Relaxed point defects in SnNbO4 (Cm)

Each is one defect in a periodic cell, named by the atoms that it adds and removes. Nearby atoms may have rearranged, and its site needn't be the most stable one. Unless it was free, the lattice is the bulk crystal's, which may come from another functional.

In in place of one Sn atom (InNb12O48Sn11, charge -1), loosely relaxed in r2SCAN:
72
Lattice="6.3296 -5.7474 6.2455 6.3296 5.7474 6.2455 -6.8898 -5.7474 6.2954" pbc="T T T"
O 1.144 -1.921 2.964
Nb 1.733 0.002 3.105
Sn -1.093 -1.916 3.214
O 3.503 -0.001 3.82
O 1.588 -3.852 5.119
O 1.549 0.002 5.146
O -0.952 -1.92 5.247
O -2.897 -3.826 5.771
O 3.678 -1.92 5.784
O 3.685 1.919 5.782
Nb 3.488 -3.834 6.045
Nb 3.48 -0.004 6.034
Sn -6.858 -5.751 6.299
Sn -0.256 -3.85 6.27
Sn -0.247 -0.001 6.292
O -1.908 -5.741 7.505
O -4.445 -5.75 7.634
O 2.184 -3.805 7.602
O 4.735 -3.838 7.554
O -1.868 -1.929 7.576
O 2.194 -0.004 7.602
O 4.723 0.004 7.562
O 4.737 3.841 7.553
O 0.981 -5.748 9.231
O 7.474 -3.825 9.208
O 0.895 -1.896 9.231
O 7.482 0.001 9.187
Nb 8.068 -1.915 9.341
Nb 8.068 1.918 9.342
Nb 1.461 -7.661 9.37
Nb 1.46 -3.834 9.371
Nb 1.472 0 9.371
Sn 5.237 0.001 9.449
O -0.66 -7.693 9.506
In -1.391 -5.748 9.463
O 5.873 -5.746 9.488
O -0.66 -3.803 9.503
Sn 5.237 -3.828 9.459
Sn -1.36 -1.922 9.483
O 5.887 -1.915 9.473
O 5.887 1.917 9.475
O 9.898 -1.923 10.03
O 9.898 1.926 10.031
O 3.294 -7.674 10.063
O 3.294 -3.819 10.064
O 3.289 -0.002 10.062
O 1.321 -7.654 11.409
O 1.32 -3.844 11.41
O 7.918 -1.901 11.364
O 1.284 -0.001 11.395
O -1.258 -9.582 11.519
O 5.378 -3.827 11.493
O -1.256 -1.918 11.519
O 5.398 -0.002 11.463
O -1.277 -5.751 11.564
O 3.449 -5.748 12.038
O 3.432 -1.922 12.022
O 10.019 -0.001 12.023
Nb 3.216 -7.668 12.31
Nb 3.215 -3.828 12.312
Nb 9.818 -1.923 12.29
Nb 3.199 0 12.31
Sn -0.533 -7.639 12.527
Sn -0.535 -3.861 12.529
Sn 6.075 -1.902 12.514
O 4.461 -3.818 13.822
O 8.514 -1.95 13.846
O 1.922 -7.664 13.883
O 1.921 -3.835 13.884
O 7.225 -3.852 15.475
Sn 4.969 -3.827 15.729
O 5.596 -5.748 15.753

In in place of one Sn atom (InNb12O48Sn11, charge +1), loosely relaxed in r2SCAN:
72
Lattice="6.3296 -5.7474 6.2455 6.3296 5.7474 6.2455 -6.8898 -5.7474 6.2954" pbc="T T T"
In -0.003 -0.012 0.083
O 1.154 -1.887 3.038
Sn -1.074 -1.924 3.182
Nb 1.734 0.002 3.233
O 3.573 -0.058 3.782
O 1.607 -3.742 5.156
O -1.025 -2.194 5.239
O 1.679 0.13 5.212
O -3.266 -3.84 5.844
O 3.776 -1.938 5.9
O 3.843 1.933 5.894
Nb 3.553 -3.863 5.993
Nb 3.57 -0.003 6.088
Sn -0.143 -3.851 6.336
O 5.032 -4.296 7.496
O 5.012 4.279 7.499
O -4.85 -5.736 7.557
O -2.137 -5.692 7.643
O 2.441 -3.782 7.646
O -1.903 -2.071 7.561
O 2.235 -0.038 7.648
O 4.799 -0.009 7.581
O 0.823 -5.75 9.059
O 7.46 -3.848 9.235
O 0.863 -1.962 9.203
Nb 1.475 -7.658 9.314
Nb 1.477 -3.846 9.304
Nb 8.07 -1.914 9.322
O 7.511 0.005 9.341
O 5.91 1.914 9.291
Nb 8.083 1.915 9.325
Sn 5.259 -3.834 9.422
Sn -1.372 -1.911 9.448
O 5.886 -1.899 9.378
Nb 1.445 -0.014 9.355
Sn -1.361 -5.758 9.469
Sn 5.215 0.018 9.511
O -0.728 -7.682 9.62
O -0.743 -3.832 9.7
O 5.89 -5.759 9.88
O 3.316 -7.66 10.035
O 3.326 -3.814 10.043
O 9.891 -1.995 10.019
O 9.904 1.976 10.021
O 3.246 0.008 10.129
O 1.362 -7.47 11.321
O 1.378 -3.983 11.318
O 7.933 -2.016 11.399
O 1.156 -0.083 11.372
O -1.288 -9.783 11.481
O -1.231 -5.775 11.526
O 5.351 -3.64 11.489
O -1.312 -1.712 11.479
O 5.373 0.068 11.541
O 9.728 -0.006 11.98
O 3.575 -5.748 12.093
O 3.249 -1.895 12.113
Nb 9.862 -1.892 12.232
Nb 3.25 -7.681 12.259
Nb 3.241 -3.805 12.261
Sn -0.458 -7.672 12.435
Sn 6.024 -5.698 12.381
Sn -0.491 -3.817 12.393
Nb 3.011 0.015 12.365
Sn 6.149 -1.875 12.547
O 4.468 -3.75 13.797
O 1.845 -7.582 13.862
O 1.861 -3.866 13.861
O 8.723 -1.994 13.88
O 5.623 -5.761 15.49
O 7.214 -3.817 15.486
Sn 4.967 -3.86 15.695

In in place of one Sn atom (InNb12O48Sn11, atomic moments summing to 0.9 μB), loosely relaxed in r2SCAN:
72
Lattice="6.3296 -5.7474 6.2455 6.3296 5.7474 6.2455 -6.8898 -5.7474 6.2954" pbc="T T T"
O 1.135 -1.939 2.961
Nb 1.707 0.001 3.119
Sn -1.102 -1.918 3.183
O 3.448 0 3.906
O 1.62 -3.958 5.066
O -0.937 -1.836 5.216
O 1.409 -0.003 5.186
O 3.506 -1.91 5.85
O 3.495 1.911 5.848
O -2.813 -3.795 5.864
Nb 3.519 -3.821 5.991
Nb 3.355 0 6.104
Sn -0.222 -3.836 6.218
O 4.728 -3.803 7.527
O -1.727 -1.569 7.536
O 4.726 3.803 7.527
O -1.906 -5.753 7.553
O 2.147 -3.863 7.57
O 2.048 -0.007 7.634
O 4.614 0.008 7.602
O -4.445 -5.747 7.682
O 7.474 0.002 9.079
O 7.465 -3.807 9.21
O -0.645 -7.679 9.339
Nb 1.475 -7.657 9.33
O 1.033 -5.749 9.301
O -0.645 -3.821 9.334
Nb 1.475 -3.839 9.329
O 0.884 -1.888 9.294
Nb 8.066 -1.911 9.318
Nb 8.066 1.916 9.318
O 5.861 -5.747 9.361
Sn 5.228 -3.827 9.43
In -1.421 -5.749 9.524
Sn -1.34 -1.935 9.454
Nb 1.471 -0.001 9.46
Sn 5.235 0.003 9.462
O 5.877 -1.913 9.551
O 5.879 1.916 9.556
O 3.289 -7.8 10.043
O 3.289 -3.698 10.043
O 9.916 -1.972 10.003
O 9.917 1.972 10.004
O 3.299 0.002 10.098
O 7.949 -1.782 11.312
O 1.323 -7.591 11.436
O 1.324 -3.907 11.436
O -1.274 -9.374 11.509
O 5.394 -3.913 11.462
O -1.277 -2.128 11.508
O 1.353 -0.009 11.476
O 5.405 -0.001 11.489
O -1.286 -5.745 11.609
O 3.536 -5.748 11.875
O 10.15 0 11.985
O 3.52 -1.955 12.105
Nb 9.847 -1.928 12.236
Nb 3.192 -7.652 12.285
Nb 3.193 -3.844 12.286
Nb 3.24 -0.001 12.355
Sn 5.884 -5.749 12.487
Sn 6.106 -1.911 12.465
Sn -0.495 -7.596 12.586
Sn -0.493 -3.901 12.59
O 4.604 -4.182 13.782
O 8.476 -1.887 13.816
O 2.045 -7.711 13.885
O 2.049 -3.782 13.885
O 7.214 -3.864 15.54
Sn 4.99 -3.82 15.702
O 5.592 -5.751 16.068
Sn 5.747 -5.75 18.667

One Nb vacancy (Nb11O48Sn12, net moment 1 μB), relaxed in r2SCAN:
71
Lattice="6.3296 -5.7474 6.2455 6.3296 5.7474 6.2455 -6.8898 17.2421 6.2954" pbc="T T T"
O -0.204 3.736 2.917
O 1.454 1.849 2.964
Sn -0.807 5.682 3.01
Nb 1.914 -0.069 3.372
O 1.805 3.744 5.056
O 1.955 7.528 5.19
O -0.929 9.741 5.181
O -5.096 13.405 5.308
O 3.997 1.955 5.74
O -2.723 11.563 5.684
Nb 3.605 3.746 5.845
O 4.21 5.639 5.772
O 4.165 -1.943 5.898
Sn -0.257 7.471 5.988
Sn 6.043 1.819 6.081
Nb -3.356 13.352 6.104
Sn -0.565 11.543 6.214
O 6.097 0.261 7.372
O 5.332 3.276 7.462
O 4.939 7.525 7.494
O -1.605 10.05 7.461
O 0.927 11.495 7.501
O -1.542 13.027 7.478
O -4.359 17.112 7.548
O 2.576 3.9 7.559
O 2.392 7.796 7.585
O 3.547 11.468 8.81
O 6 5.669 9.123
O 1.174 5.773 9.123
Nb 1.739 11.506 9.141
Nb 8.3 -2.014 9.221
Nb 1.673 7.703 9.225
O 1.135 13.483 9.205
O 7.733 3.703 9.311
O 1.141 9.591 9.334
O -0.515 15.365 9.348
Sn -1.209 17.285 9.326
O 7.807 -0.076 9.396
Sn 5.482 3.756 9.37
Sn 5.396 7.575 9.383
Sn -1.081 13.405 9.392
Nb 8.312 1.835 9.516
O 6.09 1.836 9.848
O -0.533 11.505 9.868
O -3.157 17.181 9.871
O 3.471 3.69 9.977
O 3.383 7.736 10.073
O 1.964 11.588 11.089
O 5.28 11.194 11.237
O -0.75 17.35 11.229
O 7.577 5.675 11.273
O 1.495 15.456 11.308
O 5.665 7.606 11.369
O -1.055 20.845 11.372
O -0.952 13.601 11.455
Nb 3.291 15.281 12.147
Nb 10.135 2.033 12.228
O 3.647 13.445 12.203
O 3.522 9.426 12.324
Sn -0.466 11.482 12.27
Sn -0.571 15.609 12.29
Sn 6.186 9.479 12.386
Nb 3.211 11.36 12.516
O 4.787 11.508 13.66
O 2.072 15.31 13.765
O 2.033 18.991 13.963
O 5.818 13.453 15.381
Nb 8.01 9.618 15.461
Sn 5.208 15.376 15.595
O 3.217 15.289 16.167
O 3.292 19.207 16.281

One interstitial H atom (HNb12O48Sn12, charge +1), loosely relaxed in r2SCAN:
73
Lattice="6.3296 -5.7474 6.2455 6.3296 5.7474 6.2455 -6.8898 -5.7474 6.2954" pbc="T T T"
O 1.103 -1.902 3.084
Sn -1.115 -1.933 3.211
Nb 1.679 0.013 3.278
O 3.548 0.137 3.771
O 1.584 -3.82 5.129
O -1.06 -2.087 5.246
O 1.575 -0.031 5.169
O 3.659 -1.904 5.734
O 3.727 1.931 5.847
O -3.241 -3.818 6.022
Nb 3.511 -3.817 6.026
Nb 3.511 0.01 6.058
Sn -6.845 -5.721 6.291
Sn -0.169 -3.801 6.332
O 4.78 -3.81 7.527
O 4.778 -0.081 7.525
O 4.766 3.929 7.544
O -1.919 -5.655 7.555
O 2.243 -3.874 7.603
O -1.854 -1.771 7.552
O 2.214 0.051 7.625
O -4.456 -6.238 7.652
O 7.499 -3.86 9.131
O 0.831 -5.725 9.167
O 0.885 -1.906 9.207
O 7.518 0.014 9.202
Nb 1.431 -7.639 9.345
Nb 1.449 -3.819 9.334
Nb 8.094 -1.912 9.318
O 5.905 1.912 9.345
Nb 8.071 1.935 9.34
O -0.757 -7.647 9.416
Sn 5.222 -3.808 9.442
Nb 1.467 0.02 9.367
Sn 5.274 0.01 9.427
Sn -1.39 -5.721 9.453
O -0.733 -3.804 9.541
Sn -1.376 -1.891 9.467
O 5.923 -1.903 9.515
O 5.825 -5.738 9.588
O 3.276 -3.727 10.041
O 9.901 -1.949 10.031
O 3.328 0.042 10.046
O 9.892 1.909 10.014
O 3.258 -7.782 10.051
O 1.298 -7.482 11.366
O 1.327 -3.95 11.372
O 7.939 -1.94 11.363
O 1.359 -0.021 11.381
O -1.246 -9.535 11.486
O -1.274 -5.772 11.486
O 5.331 -3.751 11.485
O -1.232 -1.881 11.506
O 5.337 0.106 11.48
O 3.534 -5.736 11.975
O 10.053 0.018 11.979
O 3.372 -1.92 12.12
Nb 3.295 0.026 12.217
Nb 3.185 -7.651 12.264
Nb 3.199 -3.814 12.258
Nb 9.84 -1.887 12.288
Sn -0.525 -7.637 12.54
Sn -0.532 -3.836 12.488
Sn 6.144 -1.928 12.497
Sn 5.845 -5.74 12.611
O 4.463 -3.998 13.794
O 8.528 -1.862 13.847
H 1.884 -1.469 13.83
O 1.919 -7.595 13.872
O 1.894 -3.611 13.867
O 7.188 -3.807 15.483
O 5.636 -5.732 15.74
Sn 4.949 -3.822 15.705

One interstitial H atom (HNb12O48Sn12, charge -1), loosely relaxed in r2SCAN:
73
Lattice="6.3296 -5.7474 6.2455 6.3296 5.7474 6.2455 -6.8898 -5.7474 6.2954" pbc="T T T"
O 1.186 -1.931 2.993
Nb 1.772 0.227 3.082
Sn -1.017 -1.927 3.181
H 2.816 1.864 3.261
O 3.594 -0.318 3.81
O 1.564 -3.923 5.126
O 1.629 0.302 5.078
O -0.953 -1.975 5.221
O -2.969 -3.842 5.744
O 3.901 1.901 5.699
O 3.351 -1.912 5.943
Nb 3.474 -3.827 6.017
Nb 3.523 -0.014 5.977
Sn -0.243 0.011 6.226
Sn -6.777 -5.739 6.296
Sn -0.226 -3.851 6.309
O 4.67 -3.735 7.533
O 4.751 -0.032 7.528
O 4.761 3.749 7.528
O -4.403 -5.714 7.614
O -1.855 -5.706 7.561
O 2.155 -3.871 7.64
O -1.805 -1.927 7.551
O 2.187 0.067 7.584
O 7.149 -3.802 8.847
O 0.826 -1.913 9.195
O 7.492 -0.058 9.205
O -0.665 -7.687 9.349
Nb 1.504 -7.657 9.335
O 0.839 -5.745 9.257
Nb 8.092 -2.089 9.323
Nb 1.493 -0.003 9.33
Nb 8.069 1.908 9.348
Nb 1.407 -3.832 9.359
Sn 5.149 -3.849 9.428
Sn 5.288 -0.017 9.43
O 5.911 1.895 9.384
Sn -1.39 -5.797 9.475
O 5.906 -5.753 9.485
Sn -1.387 -1.88 9.475
O -0.798 -3.842 9.643
O 5.859 -1.934 9.708
O 3.323 -7.625 10.024
O 3.308 -0.07 10.028
O 3.234 -3.855 10.061
O 9.925 -1.609 10.054
O 9.91 1.912 10.062
O 7.996 -2.25 11.318
O 1.325 -7.629 11.401
O 1.308 -3.772 11.406
O 1.334 -0.073 11.392
O -1.263 -9.486 11.521
O -1.252 -5.935 11.516
O 5.306 -3.916 11.465
O -1.231 -1.819 11.516
O 5.345 0.104 11.472
O 3.415 -5.759 12.057
O 3.512 -1.931 12.056
Nb 9.857 -1.929 12.23
O 9.896 -0.012 12.21
Nb 3.242 -7.684 12.298
Nb 3.184 -3.851 12.311
Nb 3.236 -0.006 12.292
Sn 6.051 -1.973 12.358
Sn -0.586 -3.827 12.503
Sn -0.422 -7.665 12.613
O 4.496 -3.864 13.803
O 8.497 -1.918 13.818
O 2.001 -7.762 13.874
O 1.923 -3.866 13.879
O 7.28 -3.83 15.538
O 5.642 -5.71 15.734
Sn 4.96 -3.815 15.718

One interstitial Na atom (NaNb12O48Sn12, charge +1), loosely relaxed in r2SCAN:
73
Lattice="6.3296 -5.7474 6.2455 6.3296 5.7474 6.2455 -6.8898 -5.7474 6.2954" pbc="T T T"
O 1.168 -1.914 2.944
Sn -1.112 -1.934 3.169
Nb 1.707 -0.007 3.158
O 3.589 0.011 3.747
O 1.586 -3.83 5.103
O 1.628 0.01 5.114
O -0.971 -2.033 5.189
O -2.916 -3.834 5.83
O 3.704 -1.941 5.765
O 3.554 1.913 5.861
Nb 3.493 -3.835 6.026
Nb 3.572 -0.034 5.956
Sn -6.861 -5.722 6.317
Sn -0.232 -3.834 6.263
O -1.85 -5.837 7.527
O 4.778 -3.832 7.533
O -1.849 -1.827 7.527
O 4.763 -0.045 7.503
O 4.762 3.876 7.504
O -4.44 -5.711 7.623
O 2.224 -3.842 7.589
O 2.21 0.027 7.579
O 0.879 -5.749 9.196
O 7.454 -3.832 9.222
O 0.88 -1.923 9.196
O 7.501 -0.002 9.187
Nb 1.474 -7.66 9.3
Nb 1.465 -3.835 9.326
Nb 1.474 -0.01 9.3
Nb 8.084 1.915 9.32
Sn -1.359 -5.75 9.441
Sn -1.36 -1.921 9.442
Nb 8.037 -1.91 9.403
Sn 5.216 0.016 9.413
O 5.902 1.914 9.358
O -0.712 -7.667 9.462
O 5.868 -5.768 9.49
O -0.715 -3.835 9.472
Sn 5.236 -3.832 9.462
O 5.869 -1.896 9.489
O 3.266 -7.687 10.04
O 3.278 -3.831 10.034
O 9.917 -1.941 9.993
O 3.266 0.021 10.041
O 9.905 1.911 10.017
O 1.278 -7.672 11.378
O 1.339 -3.84 11.377
O 7.956 -1.921 11.359
O 1.278 -0.006 11.379
O 5.363 0.113 11.433
O -1.23 -9.583 11.499
O -1.258 -5.727 11.483
O 5.334 -3.833 11.491
O -1.259 -1.945 11.484
O 3.534 -5.777 12.009
O 3.534 -1.89 12.011
O 10.032 0.018 12.009
Nb 9.9 -1.888 12.204
Nb 3.082 -7.697 12.315
Nb 3.229 -3.832 12.265
Nb 3.082 0.029 12.316
Sn -0.467 -3.837 12.533
Sn 5.774 -1.684 12.546
Sn -0.533 -7.699 12.564
Sn 5.769 -5.982 12.554
Na 7.626 -3.835 12.723
O 1.932 -3.829 13.846
O 4.479 -3.839 13.792
O 8.54 -1.959 13.824
O 1.89 -7.698 13.867
O 7.196 -3.836 15.385
O 5.619 -5.752 15.709
Sn 4.966 -3.836 15.711

One interstitial Na atom (NaNb12O48Sn12, atomic moments summing to 0.9 μB), loosely relaxed in r2SCAN:
73
Lattice="6.3296 -5.7474 6.2455 6.3296 5.7474 6.2455 -6.8898 -5.7474 6.2954" pbc="T T T"
O 1.144 -1.937 2.923
Nb 1.755 -0.01 3.053
Sn -1.079 -1.912 3.196
O 3.553 0.047 3.793
O 1.616 -3.838 5.124
O 1.561 -0.067 5.128
O -0.945 -1.915 5.231
O 3.827 -1.907 5.754
O -3.025 -3.831 5.921
O 3.601 1.915 5.889
Nb 3.505 -3.833 6.019
Nb 3.365 0.018 6.066
Sn -0.211 -3.835 6.265
Sn 6.064 -1.698 6.29
Sn -0.264 0.012 6.309
O 4.762 -3.836 7.546
O 4.778 -0.106 7.523
O 4.778 3.937 7.524
O -4.386 -5.763 7.62
O -1.829 -5.806 7.552
O 2.206 -3.834 7.587
O -1.829 -1.856 7.553
O 2.192 -0.005 7.62
O 7.509 -3.833 9.109
O 0.878 -5.743 9.231
O 0.879 -1.923 9.233
O 7.472 0.014 9.172
Nb 8.085 -1.91 9.3
Nb 8.065 1.913 9.325
Nb 1.43 -7.662 9.445
O 5.907 -5.742 9.447
O -0.711 -3.832 9.408
Nb 1.474 -3.832 9.365
O 5.907 -1.926 9.441
Nb 1.43 -0.002 9.445
Sn 5.25 -0.009 9.44
Sn -1.389 -5.73 9.46
Sn 5.247 -3.833 9.466
Sn -1.389 -1.935 9.461
O 5.875 1.913 9.497
O -0.745 -7.644 9.576
O 3.31 -7.7 10.039
O 3.294 -3.831 10.048
O 9.883 -1.97 10.039
O 3.31 0.027 10.04
O 9.886 1.916 10.024
O 1.352 -7.67 11.409
O 1.306 -3.839 11.396
O 7.891 -1.851 11.375
O 1.351 0.014 11.408
O -1.27 -9.581 11.538
O -1.259 -5.618 11.488
O 5.42 -3.829 11.488
O -1.257 -2.048 11.488
O 5.382 -0.012 11.476
O 3.508 -5.704 12.003
O 3.485 -1.964 12.015
O 10.162 -0.013 11.996
Nb 3.28 -7.632 12.258
Nb 3.215 -3.835 12.33
Nb 9.696 -1.936 12.313
Nb 3.279 -0.034 12.258
Sn 12.395 -0.22 12.537
Sn -0.499 -3.833 12.565
Sn 6.07 -1.932 12.558
Na 1.063 -9.579 12.829
O 4.491 -3.832 13.836
O 1.944 -7.65 13.867
O 1.938 -3.843 13.875
O 8.522 -1.911 13.866
O 7.182 -3.831 15.477
O 5.585 -5.768 15.819
Sn 4.959 -3.832 15.759

One interstitial S atom (Nb12O48SSn12, charge -2), loosely relaxed in r2SCAN:
73
Lattice="6.3296 -5.7474 6.2455 6.3296 5.7474 6.2455 -6.8898 -5.7474 6.2954" pbc="T T T"
O 1.131 -1.957 2.987
Nb 1.792 0.085 3.108
Sn -1.071 -1.915 3.218
O 3.562 -0.616 3.87
O 1.611 0.18 5.098
O 1.588 -3.836 5.152
O -0.961 -1.92 5.249
O 3.705 1.913 5.82
O -2.91 -3.834 5.866
Nb 3.498 -3.836 6.037
Nb 3.496 -0.008 6.026
O 3.532 -1.921 6.091
Sn -6.81 -5.762 6.32
Sn -0.283 -3.834 6.254
Sn 6.345 1.912 6.319
O -4.488 -6.047 7.544
O -1.882 -5.826 7.568
O 2.149 -3.836 7.641
O 4.728 -3.829 7.559
O -1.88 -1.843 7.568
O 2.19 0.046 7.606
O 4.766 0.059 7.556
O 4.766 3.764 7.556
O 7.247 -3.833 8.943
S -3.481 -3.835 9.196
O 7.459 0.036 9.232
Nb 1.453 -7.656 9.346
O 0.905 -5.764 9.27
O 0.904 -1.902 9.268
Nb 1.452 -0.008 9.345
Nb 1.469 -3.832 9.373
Nb 8.122 -2.004 9.355
Nb 8.061 1.913 9.383
O -0.718 -7.641 9.526
O 5.917 -5.759 9.494
Sn -1.475 -5.727 9.498
O -0.619 -3.834 9.477
Sn 5.223 -3.833 9.452
Sn -1.474 -1.939 9.498
O 5.918 -1.908 9.502
Sn 5.258 -0.005 9.464
O 5.858 1.913 9.551
O 3.28 -7.647 10.058
O 3.291 -3.835 10.08
O 9.891 -1.303 10.115
O 3.279 -0.019 10.057
O 9.912 1.914 10.096
O 7.943 -2.106 11.345
O 1.3 -7.744 11.387
O 1.299 0.073 11.386
O -1.276 -9.581 11.544
O -1.276 -5.697 11.524
O 1.319 -3.833 11.458
O 5.393 -3.835 11.483
O -1.278 -1.975 11.523
O 5.365 0.001 11.495
O 3.523 -5.727 11.994
O 3.523 -1.941 11.992
Nb 3.169 -7.637 12.329
Nb 3.185 -3.834 12.338
Nb 9.825 -1.914 12.272
Nb 3.169 -0.031 12.328
O 9.869 -0.002 12.338
Sn 6.039 -5.726 12.498
Sn 6.037 -1.942 12.497
Sn -0.479 -7.657 12.568
O 1.844 -7.37 13.79
O 4.522 -3.83 13.821
O 1.982 -3.836 13.917
O 8.519 -1.967 13.853
O 7.161 -3.833 15.467
Sn 4.966 -3.832 15.743
O 5.611 -5.771 15.773

One interstitial S atom (Nb12O48SSn12), loosely relaxed in r2SCAN:
73
Lattice="6.3296 -5.7474 6.2455 6.3296 5.7474 6.2455 -6.8898 -5.7474 6.2954" pbc="T T T"
O 1.042 -1.922 2.952
Nb 1.777 -0.027 3.06
Sn -1.108 -1.911 3.233
O 3.594 0.285 3.749
O 1.564 -3.726 5.073
O 1.686 -0.269 5.124
O -1.053 -2.04 5.278
O 3.829 -1.857 5.529
O 3.706 2.028 5.93
O -3.052 -3.906 5.99
Nb 3.405 -3.723 5.973
Nb 3.503 0.037 5.963
Sn -0.264 -3.901 6.231
Sn 6.3 -1.868 6.261
O -1.749 -5.875 7.519
O 2.019 -3.982 7.516
O 4.704 -0.129 7.513
S 6.924 -4.498 7.587
O 4.383 -3.366 7.553
O -1.869 -1.87 7.582
O 2.194 0.087 7.568
O 4.856 4.188 7.572
O -4.229 -6.258 7.699
O 0.863 -5.786 9.238
O 0.9 -1.898 9.172
O 7.453 0.042 9.189
Nb 1.456 -3.861 9.323
Nb 1.489 0.019 9.304
Nb 8.022 1.916 9.256
Nb 1.417 -7.684 9.436
O -0.69 -3.828 9.366
Sn 5.222 -3.834 9.354
O 6.009 -1.959 9.387
Sn 5.249 -0.058 9.411
Sn -1.382 -5.722 9.452
Sn -1.35 -1.945 9.456
Nb 8.169 -1.924 9.455
O 5.803 1.888 9.459
O -0.766 -7.638 9.575
O 7.845 -3.761 9.839
O 5.843 -5.73 9.929
O 3.271 -3.975 9.974
O 3.257 0.058 10.031
O 9.849 1.871 9.962
O 3.268 -7.765 10.093
O 9.997 -1.843 10.148
O -1.26 -9.522 11.447
O 1.309 -7.67 11.414
O 1.289 -3.907 11.358
O 5.28 -3.651 11.42
O 5.298 -0.138 11.444
O 1.25 -0.021 11.391
O -1.265 -5.575 11.483
O -1.065 -1.943 11.519
O 8.007 -1.467 11.506
O 3.267 -1.965 11.884
O 10.358 0.118 12.046
O 3.44 -5.781 12.054
Nb 3.218 -3.862 12.236
Nb 3.208 -7.721 12.327
Sn 6.048 -5.745 12.275
Nb 3.188 -0.113 12.347
Nb 9.791 -1.845 12.41
Sn 6.122 -1.898 12.548
Sn -0.45 -3.838 12.584
O 1.932 -3.8 13.827
O 4.479 -3.795 13.751
O 8.61 -1.975 13.94
O 1.896 -7.664 13.967
O 7.118 -3.836 15.454
Sn 4.893 -3.783 15.653
O 5.534 -5.738 15.931
Sn 5.614 -5.728 18.225

One interstitial Cu atom (CuNb12O48Sn12, charge +1), loosely relaxed in r2SCAN:
73
Lattice="6.3296 -5.7474 6.2455 6.3296 5.7474 6.2455 -6.8898 -5.7474 6.2954" pbc="T T T"
O 1.153 -1.916 2.986
Nb 1.738 -0.02 3.043
Sn -1.095 -1.911 3.214
O 3.538 0.027 3.788
O 1.575 -3.839 5.117
O -1.001 -1.956 5.247
O 1.564 0.052 5.161
O 3.654 -1.912 5.748
O -2.969 -3.834 5.847
O 3.946 1.911 5.779
Nb 3.48 -3.836 6.026
Nb 3.509 -0.02 6.061
Sn 6.288 1.91 6.242
Sn -0.23 -3.834 6.284
O 4.704 -3.829 7.533
O 4.773 -0.039 7.544
O 4.776 3.864 7.543
O -4.409 -5.812 7.618
O -1.869 -5.81 7.561
O 2.173 -3.842 7.597
O -1.869 -1.866 7.561
O 2.221 0.022 7.62
O 7.475 -3.832 9.095
O 0.858 -5.751 9.211
O 0.854 -1.92 9.206
O 7.478 -0.003 9.226
Nb 1.441 -3.835 9.344
Nb 8.067 -1.9 9.29
Nb 8.06 1.913 9.337
Nb 1.451 -7.664 9.352
Sn 5.213 -3.833 9.434
Nb 1.449 -0.006 9.351
O -0.726 -7.669 9.479
Sn -1.393 -5.753 9.479
O 5.895 -5.744 9.465
O -0.746 -3.836 9.519
Sn -1.392 -1.916 9.479
O 5.893 -1.922 9.475
Sn 5.235 -0.006 9.459
O 5.881 1.916 9.457
O 3.265 -3.835 10.043
O 9.869 -1.957 10.035
O 9.88 1.909 10.022
O 3.281 -7.666 10.059
O 3.28 0.004 10.056
O 1.316 -7.626 11.394
O 1.298 -3.833 11.396
O 7.897 -1.949 11.408
O 1.317 -0.056 11.391
O -1.272 -9.576 11.498
O -1.241 -5.816 11.505
O 5.374 -3.841 11.466
Cu 7.785 -3.822 11.531
O -1.238 -1.864 11.505
O 5.323 0.039 11.492
O 3.519 -5.734 12.04
O 3.526 -1.934 12.034
O 10.003 -0.012 11.995
Nb 3.197 -7.667 12.274
Nb 3.146 -3.834 12.281
Nb 9.841 -1.905 12.303
Nb 3.196 0.001 12.271
Sn -0.524 -7.673 12.536
Sn -0.529 -0.002 12.529
Sn 5.874 -5.794 12.633
Sn 5.864 -1.869 12.639
O 4.5 -3.828 13.784
O 1.925 -7.599 13.866
O 1.927 -3.834 13.876
O 8.554 -1.954 13.867
O 7.2 -3.836 15.496
O 5.599 -5.745 15.736
Sn 4.939 -3.832 15.712

One interstitial Cu atom (CuNb12O48Sn12, charge +3), loosely relaxed in r2SCAN:
73
Lattice="6.3296 -5.7474 6.2455 6.3296 5.7474 6.2455 -6.8898 -5.7474 6.2954" pbc="T T T"
O 1.15 -1.96 3.021
Nb 1.745 -0.06 3.026
Sn -1.133 -1.971 3.293
O 3.563 0.148 3.722
O 1.596 -3.782 5.15
O 1.677 -0.215 5.148
O -1.124 -2.18 5.308
O 3.865 -1.936 5.618
O 3.991 1.881 5.823
O -3.368 -3.817 5.885
Nb 3.483 0.004 5.941
Nb 3.398 -3.829 5.951
Sn 6.033 -1.93 6.157
Sn -6.793 -5.694 6.256
Sn -0.182 -3.828 6.355
O 5.138 -3.344 7.443
O -1.874 -5.531 7.499
O 5.085 -0.497 7.455
O -4.436 -5.942 7.593
O 2.477 -3.853 7.614
O -2.086 -1.83 7.622
O 2.428 0.141 7.611
O 4.677 3.786 7.626
O 0.866 -1.9 9.06
O -0.769 -7.644 9.234
O 0.816 -5.681 9.189
O 7.469 -3.885 9.228
O 5.911 1.891 9.234
Nb 8.107 1.904 9.222
Nb 1.398 -7.633 9.314
Nb 1.441 -3.799 9.278
Nb 1.488 0.009 9.302
O 5.858 -5.801 9.414
Sn -1.389 -5.709 9.401
Sn 5.282 -3.833 9.377
Sn 5.275 -0.011 9.392
O 7.528 -0.025 9.355
Sn -1.401 -1.884 9.513
Nb 8.062 -1.932 9.45
O -0.76 -3.786 9.671
O 5.934 -1.895 9.861
O 3.326 -3.83 9.979
O 3.329 -0.057 10.03
O 9.896 1.832 9.968
O 3.137 -7.677 10.14
O 9.87 -1.76 10.063
O 1.392 -3.756 11.279
O 1.331 -0.129 11.298
O -1.175 -9.488 11.417
O -1.253 -5.891 11.435
O 5.32 -3.912 11.443
O 1.006 -7.533 11.479
O 8.034 -2.404 11.481
O -1.243 -1.819 11.548
O 5.274 0.307 11.457
Cu 7.391 -4.215 11.898
O 3.449 -5.819 12.061
Nb 3.247 -3.846 12.142
O 3.557 -1.922 12.142
O 10.101 0.027 12.13
Nb 3.217 0.023 12.228
Nb 2.881 -7.709 12.347
Nb 9.879 -1.912 12.349
Sn -0.528 -3.83 12.422
Sn 5.934 -1.829 12.384
Sn 5.575 -5.998 12.818
O 4.513 -4.057 13.727
O 1.911 -3.829 13.797
O 1.547 -7.726 13.876
O 8.464 -1.781 13.861
O 7.221 -3.825 15.454
Sn 4.951 -3.822 15.637
O 5.627 -5.74 15.683
